Relaxed crystal structures

Li2Ni2InO5 (C2/m), relaxed in r2SCAN:
{"group": "C2/m", "cell": {"a": 9.735, "b": 2.991, "c": 7.327, "beta": 118.65}, "sites": [["In", "2a", 0, 0, 0], ["Li", "4i", 0.1875, 0, 0.7902], ["Ni", "4i", 0.4003, 0, 0.5911], ["O", "2c", 0, 0, 0.5], ["O", "4i", 0.1948, 0, 0.322], ["O", "4i", 0.4064, 0, 0.1171]]}

Ni2InSnO6 (R3), relaxed in r2SCAN:
{"group": "R3", "cell": {"a": 5.191, "c": 13.929}, "sites": [["In", "3a", 0, 0, 0.143], ["Ni", "3a", 0, 0, 0.3508], ["Sn", "3a", 0, 0, 0.6519], ["Ni", "3a", 0, 0, 0.8573], ["O", "9b", 0.308, 0.0139, 0.26], ["O", "9b", 0.7203, 0.0363, 0.7551]]}

Ni4In3SnO12 (R3), relaxed in r2SCAN:
{"group": "R3", "cell": {"a": 5.197, "c": 27.427}, "sites": [["In", "3a", 0, 0, 0.0715], ["Ni", "3a", 0, 0, 0.1769], ["Sn", "3a", 0, 0, 0.3267], ["Ni", "3a", 0, 0, 0.4321], ["In", "3a", 0, 0, 0.5711], ["Ni", "3a", 0, 0, 0.6768], ["In", "3a", 0, 0, 0.8235], ["Ni", "3a", 0, 0, 0.9289], ["O", "9b", 0.6976, 0.966, 0.1325], ["O", "9b", 0.2748, 0.9578, 0.3797], ["O", "9b", 0.6903, 0.9819, 0.6316], ["O", "9b", 0.2814, 0.9514, 0.8796]]}

NiInO3 (R3), relaxed in r2SCAN:
{"group": "R3", "cell": {"a": 5.206, "c": 13.462}, "sites": [["In", "3a", 0, 0, 0.143], ["Ni", "3a", 0, 0, 0.3578], ["In", "3a", 0, 0, 0.6479], ["Ni", "3a", 0, 0, 0.8648], ["O", "9b", 0.3051, 0.0386, 0.2687], ["O", "9b", 0.7236, 0.0536, 0.7649]]}

NiInRh2O6 (R3), relaxed in r2SCAN:
{"group": "R3", "cell": {"a": 5.198, "c": 13.907}, "sites": [["Rh", "3a", 0, 0, 0.157], ["In", "3a", 0, 0, 0.3618], ["Ni", "3a", 0, 0, 0.6415], ["Rh", "3a", 0, 0, 0.8434], ["O", "9b", 0.308, -0.002, 0.2465], ["O", "9b", 0.6932, 0.9722, 0.7503]]}

MgNiInRhO6 (R3), relaxed in r2SCAN:
{"group": "R3", "cell": {"a": 5.122, "c": 27.904}, "sites": [["Rh", "3a", 0, 0, 0.079], ["In", "3a", 0, 0, 0.1839], ["Mg", "3a", 0, 0, 0.3155], ["Rh", "3a", 0, 0, 0.42], ["Ni", "3a", 0, 0, 0.5779], ["In", "3a", 0, 0, 0.6773], ["Mg", "3a", 0, 0, 0.8221], ["Ni", "3a", 0, 0, 0.92], ["O", "9b", 0.6905, 0.9966, 0.1229], ["O", "9b", 0.3118, 0.0302, 0.3735], ["O", "9b", 0.698, 0.9911, 0.6185], ["O", "9b", 0.3215, 0.0429, 0.8768]]}

MgNiInRhO6 (R3), relaxed in r2SCAN:
{"group": "R3", "cell": {"a": 5.131, "c": 13.755}, "sites": [["Ni", "3a", 0, 0, 0.157], ["In", "3a", 0, 0, 0.3623], ["Mg", "3a", 0, 0, 0.6356], ["Rh", "3a", 0, 0, 0.8403], ["O", "9b", 0.294, -0.0033, 0.2403], ["O", "9b", 0.672, 0.9563, 0.7511]]}

NiInO3 (R3), relaxed in r2SCAN:
{"group": "R3", "cell": {"a": 5.2, "c": 13.836}, "sites": [["Ni", "3a", 0, 0, 0.159], ["In", "3a", 0, 0, 0.3685], ["In", "3a", 0, 0, 0.639], ["Ni", "3a", 0, 0, 0.8478], ["O", "9b", 0.2921, 0.0122, 0.2436], ["O", "9b", 0.6702, 0.9575, 0.7554]]}

Ni8In7SnO24 (R3), relaxed in r2SCAN:
{"group": "R3", "cell": {"a": 10.401, "c": 13.561}, "sites": [["In", "3a", 0, 0, 0.143], ["In", "9b", 0.5001, 0.0002, 0.1414], ["Ni", "3a", 0, 0, 0.3576], ["Ni", "9b", 0.4997, 0.0009, 0.3557], ["Sn", "3a", 0, 0, 0.6486], ["In", "9b", 0.5024, 0.002, 0.639], ["Ni", "3a", 0, 0, 0.8587], ["Ni", "9b", 0.4986, 0.0012, 0.8521], ["O", "9b", 0.8348, 0.9713, 0.2598], ["O", "9b", 0.3393, 0.9781, 0.2577], ["O", "9b", 0.8448, 0.4793, 0.2622], ["O", "9b", 0.3357, 0.4841, 0.2609], ["O", "9b", 0.1346, 0.9782, 0.7585], ["O", "9b", 0.6358, 0.9802, 0.7632], ["O", "9b", 0.1348, 0.4801, 0.7613], ["O", "9b", 0.6343, 0.4807, 0.7617]]}

ZnNi2In2Rh2SnO12 (R3), relaxed in r2SCAN:
{"group": "R3", "cell": {"a": 5.206, "c": 28.059}, "sites": [["Rh", "3a", 0, 0, 0.0785], ["In", "3a", 0, 0, 0.1829], ["Ni", "3a", 0, 0, 0.323], ["Rh", "3a", 0, 0, 0.4215], ["Ni", "3a", 0, 0, 0.5774], ["In", "3a", 0, 0, 0.6784], ["Zn", "3a", 0, 0, 0.8173], ["Sn", "3a", 0, 0, 0.9244], ["O", "9b", 0.6925, -0.0064, 0.1227], ["O", "9b", 0.3067, 0.0224, 0.3754], ["O", "9b", 0.7004, 1.0103, 0.6232], ["O", "9b", 0.3198, 0.0365, 0.8758]]}

Ni2InRhO6 (R3), relaxed in r2SCAN:
{"group": "R3", "cell": {"a": 5.14, "c": 13.569}, "sites": [["Rh", "3a", 0, 0, 0.158], ["Ni", "3a", 0, 0, 0.3583], ["Ni", "3a", 0, 0, 0.6618], ["In", "3a", 0, 0, 0.8722], ["O", "9b", 0.2746, 0.9723, 0.2612], ["O", "9b", 0.6845, 0.9932, 0.755]]}

Ni3In2Rh3O12 (R3), relaxed in r2SCAN:
{"group": "R3", "cell": {"a": 5.178, "c": 27.272}, "sites": [["Rh", "3a", 0, 0, 0.079], ["Ni", "3a", 0, 0, 0.1798], ["Ni", "3a", 0, 0, 0.3301], ["In", "3a", 0, 0, 0.4329], ["Rh", "3a", 0, 0, 0.5793], ["Ni", "3a", 0, 0, 0.6792], ["Rh", "3a", 0, 0, 0.8329], ["In", "3a", 0, 0, 0.9397], ["O", "9b", 0.7176, 0.0184, 0.1305], ["O", "9b", 0.3182, 0.0104, 0.3768], ["O", "9b", 0.7277, 0.0317, 0.6302], ["O", "9b", 0.3099, 0.0043, 0.8785]]}

Ni4In2RhSbO12 (R3), relaxed in r2SCAN:
{"group": "R3", "cell": {"a": 5.218, "c": 27.349}, "sites": [["Rh", "3a", 0, 0, 0.0785], ["Ni", "3a", 0, 0, 0.1784], ["Ni", "3a", 0, 0, 0.3303], ["In", "3a", 0, 0, 0.434], ["Sb", "3a", 0, 0, 0.5776], ["Ni", "3a", 0, 0, 0.6819], ["Ni", "3a", 0, 0, 0.827], ["In", "3a", 0, 0, 0.9364], ["O", "9b", 0.7231, 0.0238, 0.1281], ["O", "9b", 0.3209, 0.0168, 0.3771], ["O", "9b", 0.7253, 0.026, 0.6285], ["O", "9b", 0.3183, 0.0172, 0.8779]]}

Ni4In2RhSbO12 (R3), relaxed in r2SCAN+U:
{"group": "R3", "cell": {"a": 5.24, "c": 27.469}, "sites": [["Rh", "3a", 0, 0, 0.0791], ["Ni", "3a", 0, 0, 0.1793], ["Ni", "3a", 0, 0, 0.3292], ["In", "3a", 0, 0, 0.4338], ["Sb", "3a", 0, 0, 0.578], ["Ni", "3a", 0, 0, 0.6822], ["Ni", "3a", 0, 0, 0.8271], ["In", "3a", 0, 0, 0.9358], ["O", "9b", 0.7225, 0.0215, 0.1275], ["O", "9b", 0.3262, 0.0235, 0.3777], ["O", "9b", 0.724, 0.0232, 0.6282], ["O", "9b", 0.3204, 0.0201, 0.8781]]}

Ni2InRuO6 (R3), relaxed in r2SCAN:
{"group": "R3", "cell": {"a": 5.185, "c": 13.622}, "sites": [["Ru", "3a", 0, 0, 0.158], ["Ni", "3a", 0, 0, 0.3621], ["Ni", "3a", 0, 0, 0.6609], ["In", "3a", 0, 0, 0.8753], ["O", "9b", 0.2742, 0.973, 0.2594], ["O", "9b", 0.6744, 0.9775, 0.758]]}

Ni4In2RhRuO12 (R3), relaxed in r2SCAN:
{"group": "R3", "cell": {"a": 5.169, "c": 27.165}, "sites": [["Rh", "3a", 0, 0, 0.0794], ["Ni", "3a", 0, 0, 0.18], ["Ni", "3a", 0, 0, 0.3307], ["In", "3a", 0, 0, 0.4356], ["Ru", "3a", 0, 0, 0.5782], ["Ni", "3a", 0, 0, 0.6805], ["Ni", "3a", 0, 0, 0.8298], ["In", "3a", 0, 0, 0.9381], ["O", "9b", 0.7238, 0.0264, 0.13], ["O", "9b", 0.3195, 0.014, 0.3776], ["O", "9b", 0.7272, 0.029, 0.6295], ["O", "9b", 0.3235, 0.0203, 0.8786]]}

Ni4In2RhRuO12 (R3), relaxed in r2SCANh:
{"group": "R3", "cell": {"a": 5.175, "c": 27.164}, "sites": [["Rh", "3a", 0, 0, 0.0801], ["Ni", "3a", 0, 0, 0.1808], ["Ni", "3a", 0, 0, 0.3302], ["In", "3a", 0, 0, 0.4357], ["Ru", "3a", 0, 0, 0.579], ["Ni", "3a", 0, 0, 0.6816], ["Ni", "3a", 0, 0, 0.8294], ["In", "3a", 0, 0, 0.9379], ["O", "9b", 0.7234, 0.0243, 0.1294], ["O", "9b", 0.3248, 0.0214, 0.3783], ["O", "9b", 0.7263, 0.0266, 0.6292], ["O", "9b", 0.3273, 0.0259, 0.8792]]}

Ni4In2RhRuO12 (R3), relaxed in r2SCAN:
{"group": "R3", "cell": {"a": 5.129, "c": 27.57}, "sites": [["In", "3a", 0, 0, 0.0715], ["Ni", "3a", 0, 0, 0.176], ["Rh", "3a", 0, 0, 0.33], ["Ni", "3a", 0, 0, 0.4293], ["In", "3a", 0, 0, 0.5733], ["Ni", "3a", 0, 0, 0.6748], ["Ru", "3a", 0, 0, 0.8289], ["Ni", "3a", 0, 0, 0.9307], ["O", "9b", 0.6847, 1.0067, 0.1294], ["O", "9b", 0.2798, 0.9677, 0.3768], ["O", "9b", 0.6869, 0.9931, 0.6303], ["O", "9b", 0.2766, 0.9739, 0.877]]}

Ni4In2RhRuO12 (P1), relaxed in r2SCAN:
{"group": "P1", "cell": {"a": 7.394, "b": 5.169, "c": 5.274, "alpha": 89.45, "beta": 89.83, "gamma": 90.34}, "sites": [["Ni", "1a", 0.11, 0.75, 0.03], ["Rh", "1a", 0.3993, 0.7505, 0.5391], ["In", "1a", 0.8786, 0.7524, 0.4647], ["Ni", "1a", 0.6026, 0.7505, 0.9726], ["Ru", "1a", 0.8942, 0.2484, 0.9607], ["Ni", "1a", 0.6051, 0.2506, 0.4748], ["Ni", "1a", 0.1083, 0.255, 0.5266], ["In", "1a", 0.3723, 0.2544, 0.0382], ["O", "1a", 0.846, 0.6012, 0.0825], ["O", "1a", 0.6408, 0.9022, 0.6339], ["O", "1a", 0.1642, 0.6003, 0.385], ["O", "1a", 0.3466, 0.8718, 0.9009], ["O", "1a", 0.1344, 0.4055, 0.8712], ["O", "1a", 0.351, 0.1104, 0.4155], ["O", "1a", 0.8414, 0.3681, 0.6076], ["O", "1a", 0.6719, 0.1014, 0.1111], ["O", "1a", 0.0168, 0.0703, 0.2348], ["O", "1a", 0.5037, 0.4601, 0.7465], ["O", "1a", 0.0064, 0.9627, 0.7571], ["O", "1a", 0.5157, 0.5675, 0.2595]]}
